Relaxed structures from a DFT study of the aqueous equilibrium [Au(H2O)2]⁺ + CH2N5⁻ ⇌ [Au(CH2N5)(H2O)] + H2O; ligand, in any protonation state: 5-aminotetrazolate

They can include metastable forms and fragments. Learned potentials proposed many of the starting structures.

A dissolved species (1 Au, 1 C, 4 H, 5 N and 1 O atoms, singlet), relaxed in B3LYP-D4 in a continuum of water:
12
pbc="F F F"
Au 1.419 -0.888 -1.309
N 0.211 0.542 1.628
C -0.633 0.315 0.626
N -0.354 -0.225 -0.576
N -1.51 -0.253 -1.29
N -2.464 0.232 -0.602
N -1.952 0.594 0.596
H 1.175 0.23 1.553
H -0.126 0.905 2.515
O 3.152 -1.601 -2.021
H -2.537 1.011 1.321
H 3.62 -0.863 -2.442

A dissolved species (1 Au, 1 C, 4 H, 5 N and 1 O atoms, singlet), relaxed in B3LYP-D4 in a continuum of water:
12
pbc="F F F"
Au 1.383 -0.057 0.6
N -1.743 0.967 -0.479
C -1.414 -0.352 -0.593
N -0.249 -0.901 -0.186
N -0.35 -2.236 -0.417
N -1.512 -2.46 -0.931
N -2.214 -1.313 -1.061
H -2.508 1.278 -1.072
H -0.967 1.623 -0.426
O 3.114 0.781 1.417
H 3.495 1.482 0.858
H 2.965 1.189 2.289

A dissolved species with 12 outer waters (1 Au, 1 C, 28 H, 5 N and 13 O atoms, singlet), relaxed in B3LYP-D4 in a continuum of water:
48
pbc="F F F"
Au 1.683 1.015 1.151
N -0.226 3.39 -0.489
C 0.142 2.268 -1.179
N 0.874 1.257 -0.672
N 0.934 0.315 -1.634
N 0.272 0.734 -2.657
N -0.246 1.95 -2.418
H -0.561 4.153 -1.076
H 0.439 3.7 0.219
O 2.511 0.783 3.021
H 1.789 0.887 3.717
H 2.882 -0.153 3.114
O -2.913 0.535 -1.221
H -2.761 1.099 -0.42
H -2.398 0.968 -1.92
O 2.051 -2.205 -1.291
H 1.746 -1.271 -1.431
H 2.915 -2.271 -1.724
O -1.52 0.448 3.014
H -2.328 0.268 3.519
H -1.282 -0.419 2.591
O 1.748 -2.833 1.394
H 0.838 -2.498 1.572
H 1.918 -2.604 0.451
O -2.452 2.116 0.976
H -1.712 2.65 0.62
H -2.06 1.558 1.688
O 3.383 -1.676 3.176
H 2.822 -2.13 2.486
H 4.299 -1.771 2.871
O 0.52 1.123 4.696
H -0.256 0.865 4.135
H 0.513 0.507 5.445
O -0.332 -3.095 -2.484
H 0.556 -2.906 -2.11
H -0.4 -2.491 -3.26
O -1.979 -1.982 -0.559
H -2.264 -1.085 -0.856
H -1.398 -2.346 -1.27
O -1.648 3.504 -4.291
H -0.989 4.096 -4.684
H -1.139 2.958 -3.641
O -0.523 -1.2 -4.522
H -0.2 -0.451 -3.961
H 0.143 -1.3 -5.22
O -0.843 -1.91 1.847
H -1.265 -1.938 0.938
H -1.282 -2.613 2.35

A dissolved species with 12 outer waters (1 Au, 1 C, 28 H, 5 N and 13 O atoms, singlet), relaxed in B3LYP-D4 in a continuum of water:
48
pbc="F F F"
Au -0.441 0.212 -2.015
N 1.586 0.355 0.829
C 0.368 -0.162 0.917
N -0.553 -0.287 -0.063
N -1.651 -0.867 0.478
N -1.449 -1.098 1.716
N -0.209 -0.674 2.023
H 1.959 0.667 -0.074
H 2.151 0.456 1.681
O -0.349 0.595 -4
H 0.223 -0.815 2.99
H -0.646 1.507 -4.146
O 5.223 -0.665 2.215
H 5.037 -0.711 1.242
H 5.325 -1.587 2.496
O 3.072 1.138 -1.565
H 3.399 2.05 -1.539
H 2.814 0.974 -2.51
O 3.069 0.539 3.339
H 3.344 1.413 3.653
H 3.893 0.102 2.997
O 0.991 -0.964 4.39
H 0.373 -0.484 4.991
H 1.757 -0.374 4.211
O -2.937 -1.183 4.205
H -2.561 -1.224 3.3
H -3.79 -0.733 4.101
O -3.61 -1.452 -1.723
H -4.233 -0.689 -1.734
H -3.018 -1.283 -0.963
O 2.345 0.583 -4.137
H 1.347 0.618 -4.17
H 2.649 1.226 -4.794
O -2.68 -0.92 -4.371
H -2.897 -1.158 -3.441
H -1.837 -0.408 -4.308
O -1.097 0.103 5.828
H -1.21 1.062 5.739
H -1.8 -0.292 5.258
O -4.642 0.957 -4.662
H -4.224 1.803 -4.882
H -3.896 0.301 -4.63
O -5.364 0.693 -2.022
H -5.077 1.474 -1.526
H -5.133 0.887 -2.965
O 4.702 -0.789 -0.473
H 4.158 -0.074 -0.887
H 5.515 -0.825 -1
